Relaxed point defects in HgZnO2 (R-3m)

Each is one defect in a periodic cell, named by the atoms that it adds and removes. Nearby atoms may have rearranged, and its site needn't be the most stable one. Unless it was free, the lattice is the bulk crystal's, which may come from another functional.

Li in place of one Zn atom (Hg32LiO64Zn31, charge -1), relaxed in r2SCAN:
128
Lattice="-12.828 0 0 -6.414 -11.1093 0 -6.414 -3.7031 12.0823" pbc="T T T"
Hg -12.828 -11.11 0.011
Hg -16.035 -5.555 0.01
Hg -9.619 -5.553 0.01
Hg -6.413 -5.553 0.003
Hg -8.016 -2.778 0.002
Hg -4.811 -2.778 0.002
O -19.241 -11.108 1.982
O -16.034 -11.108 1.991
O -12.827 -11.108 2.007
O -9.62 -11.108 1.991
O -17.639 -8.33 1.991
O -14.428 -8.329 2.003
O -11.226 -8.329 2.002
O -8.015 -8.33 1.991
O -16.034 -5.553 2.007
O -12.827 -5.555 2.002
O -9.62 -5.552 2.007
O -6.413 -5.552 1.998
O -14.432 -2.774 1.991
O -11.223 -2.774 1.991
O -8.016 -2.776 1.998
O -4.811 -2.776 1.998
Zn -20.841 -12.032 3.022
Zn -17.644 -12.032 3.022
Zn -14.434 -12.031 3.021
Zn -11.222 -12.03 3.021
Zn -19.242 -9.264 3.022
Zn -16.035 -9.257 3.021
Zn -12.828 -9.251 3.019
Zn -9.621 -9.257 3.021
Zn -17.636 -6.484 3.021
Zn -14.426 -6.483 3.019
Zn -11.23 -6.483 3.019
Zn -8.02 -6.484 3.021
Zn -16.031 -3.703 3.02
Zn -12.828 -3.702 3.02
Zn -9.626 -3.703 3.021
Zn -6.414 -3.703 3.021
O -17.642 -10.186 4.038
O -8.016 -10.186 4.038
O -6.415 -7.407 4.035
O -14.433 -4.631 4.05
O -8.018 -4.63 4.044
O -4.813 -4.63 4.043
O -9.622 -1.853 4.035
O -6.415 -1.854 4.043
O -3.209 -1.853 4.035
O -12.829 -1.849 4.038
O -14.432 -10.185 4.05
O -11.227 -10.184 4.05
O -16.036 -7.407 4.05
O -12.829 -7.407 4.058
O -9.623 -7.407 4.05
O -11.225 -4.631 4.05
Hg -17.629 -10.177 6.044
Hg -14.429 -10.183 6.047
Hg -11.226 -10.183 6.047
Hg -8.028 -10.18 6.044
Hg -16.033 -7.404 6.047
Hg -9.622 -7.405 6.047
Hg -6.414 -7.406 6.031
Hg -14.432 -4.631 6.047
Hg -11.224 -4.63 6.047
Hg -8.017 -4.628 6.039
Hg -4.812 -4.629 6.039
Hg -12.828 -1.863 6.044
Hg -9.621 -1.851 6.031
Hg -6.414 -1.853 6.039
Hg -3.209 -1.853 6.031
Hg -12.827 -7.405 6.053
O -22.463 -12.969 8.025
O -19.243 -13.02 8.027
O -16.021 -12.965 8.025
O -12.828 -12.963 8.033
O -20.897 -10.154 8.027
O -17.583 -10.151 8.027
O -14.417 -10.181 8.043
O -11.235 -10.183 8.044
O -19.24 -7.39 8.025
O -16.027 -7.394 8.043
O -12.825 -7.404 8.049
O -9.624 -7.395 8.043
O -17.641 -4.627 8.033
O -14.438 -4.638 8.043
O -11.217 -4.635 8.043
O -8.014 -4.626 8.034
Zn -24.047 -13.884 9.057
Zn -20.83 -13.859 9.061
Zn -17.656 -13.857 9.061
Zn -14.439 -13.883 9.057
Zn -22.417 -11.111 9.061
Li -19.234 -11.104 9.069
Zn -16.066 -11.108 9.062
Zn -12.828 -11.11 9.062
Zn -20.828 -8.363 9.061
Zn -17.653 -8.36 9.062
Zn -14.437 -8.335 9.066
Zn -11.217 -8.336 9.066
Zn -19.243 -5.564 9.057
Zn -16.035 -5.555 9.062
Zn -9.621 -5.555 9.062
Zn -12.828 -5.546 9.066
O -20.899 -12.067 10.097
O -17.591 -12.061 10.095
O -14.421 -12.036 10.08
O -11.239 -12.037 10.08
O -16.021 -9.251 10.099
O -12.828 -9.256 10.091
O -9.635 -9.253 10.099
O -19.24 -9.205 10.095
O -17.633 -6.473 10.081
O -14.429 -6.483 10.09
O -11.228 -6.483 10.09
O -8.024 -6.475 10.08
O -16.043 -3.716 10.08
O -12.83 -3.72 10.099
O -9.619 -3.713 10.08
O -6.417 -3.706 10.074
Hg -20.856 -12.041 12.079
Hg -17.63 -12.039 12.078
Hg -14.43 -12.035 12.076
Hg -11.227 -12.036 12.076
Hg -19.241 -9.248 12.078
Hg -17.638 -6.479 12.077
Hg -8.018 -6.48 12.076
Hg -16.037 -3.705 12.076
Hg -9.621 -3.704 12.076
Hg -6.415 -3.704 12.07

Li in place of one Zn atom (Hg32LiO64Zn31, charge +1), loosely relaxed in r2SCAN:
128
Lattice="-12.828 0 0 -6.414 -11.1093 0 -6.414 -3.7031 12.0823" pbc="T T T"
Hg -9.605 -11.111 0.04
Hg -4.858 -8.338 0.023
Hg -9.617 -5.545 0.02
Hg -1.604 -2.75 0.04
Hg -9.658 -0.027 0.025
Hg -14.502 -8.366 0.071
O -12.83 -11.107 1.941
O -16.042 -5.543 1.943
O -19.242 -11.101 1.997
O -16.032 -11.097 2.014
O -9.625 -11.101 2.026
O -17.633 -8.322 2.013
O -11.248 -8.322 1.98
O -8.031 -8.32 1.973
O -12.839 -5.566 1.981
O -9.64 -5.557 2.012
O -6.426 -5.549 1.98
O -14.434 -2.772 2.027
O -11.229 -2.781 1.975
O -8.026 -2.778 1.979
O -4.801 -2.763 1.986
O -14.437 -8.325 2.054
Zn -11.235 -12.032 3.016
Zn -12.843 -9.259 3.02
Zn -9.661 -9.222 2.989
Zn -6.405 -9.229 2.996
Zn -14.447 -6.478 3.021
Zn -11.243 -6.483 3.019
Zn -8.032 -6.473 3.015
Zn -4.817 -6.464 3.007
Zn -12.824 -3.745 2.992
Zn -9.629 -3.706 3.015
Zn -6.422 -3.7 2.999
Zn -3.217 -3.7 3.017
Zn -11.203 -0.922 2.999
Zn -8.013 -0.927 3.005
Zn -1.609 -0.92 2.997
Zn -16.042 -9.254 3.053
O -14.434 -10.201 4.048
O -11.245 -10.181 4.035
O -8.042 -10.117 4.002
O -16.057 -7.39 4.049
O -12.831 -7.401 4.044
O -9.638 -7.407 4.049
O -6.429 -7.394 4.033
O -14.446 -4.637 4.037
O -11.238 -4.632 4.049
O -8.02 -4.623 4.036
O -4.814 -4.621 4.018
O -12.79 -1.897 4.006
O -9.623 -1.86 4.033
O -6.415 -1.847 4.017
O -17.665 -10.192 4.057
O -3.193 -1.836 4.074
Hg -19.324 -12.834 5.969
Hg -20.789 -10.297 5.965
Hg -14.407 -10.178 6.044
Hg -11.196 -10.2 6.028
Hg -16.024 -7.377 6.044
Hg -12.808 -7.388 6.034
Hg -9.599 -7.431 6.043
Hg -6.443 -7.425 6.026
Hg -14.434 -4.585 6.03
Hg -11.242 -4.585 6.043
Hg -8.034 -4.63 6.029
Hg -4.832 -4.645 6.013
Hg -9.661 -1.855 6.026
Hg -6.447 -1.85 6.012
Hg -17.591 -10.147 6.057
Hg -3.28 -1.886 6.072
O -19.814 -12.295 7.902
O -20.579 -10.989 7.9
O -16.099 -12.962 8.023
O -12.882 -12.955 8.01
O -14.391 -10.158 8.042
O -11.141 -10.209 8.028
O -17.539 -10.116 8.041
O -19.282 -7.444 8.022
O -15.998 -7.372 8.042
O -12.786 -7.375 8.032
O -9.564 -7.444 8.048
O -17.669 -4.664 8.011
O -8.041 -4.632 8.03
O -14.42 -4.532 8.029
O -11.238 -4.548 8.047
O -22.581 -13.03 8.071
Zn -14.443 -13.879 9.047
Zn -11.196 -8.338 9.04
Zn -6.422 -5.554 9.047
Zn -12.827 -5.517 9.04
Zn -16.032 -11.08 9.059
Zn -12.846 -11.104 9.05
Zn -17.618 -8.33 9.059
Zn -14.402 -8.309 9.059
Zn -16.049 -5.562 9.051
Zn -9.622 -5.546 9.055
Zn -4.898 -2.818 9.062
Zn -21 -13.895 9.164
Zn -17.515 -13.906 9.199
Zn -22.535 -11.225 9.163
Zn -20.805 -8.205 9.198
Li -19.023 -10.977 9.253
O -9.529 -9.31 10.001
O -12.834 -3.587 10
O -17.604 -12.074 10.07
O -11.329 -12.065 10.111
O -14.456 -12.035 10.061
O -19.264 -9.198 10.069
O -15.995 -9.229 10.11
O -12.778 -9.244 10.066
O -17.658 -6.492 10.062
O -11.21 -6.465 10.064
O -14.401 -6.436 10.066
O -8.026 -6.415 10.128
O -16.122 -3.769 10.113
O -9.575 -3.732 10.128
O -6.451 -3.716 10.079
O -21.005 -12.122 10.175
Hg -19.251 -14.764 12.022
Hg -22.418 -9.278 12.023
Hg -17.657 -12.041 12.065
Hg -14.455 -12.022 12.059
Hg -19.263 -9.258 12.065
Hg -12.811 -9.246 12.067
Hg -17.647 -6.495 12.06
Hg -14.419 -6.461 12.067
Hg -11.215 -6.466 12.069
Hg -6.427 -3.702 12.078
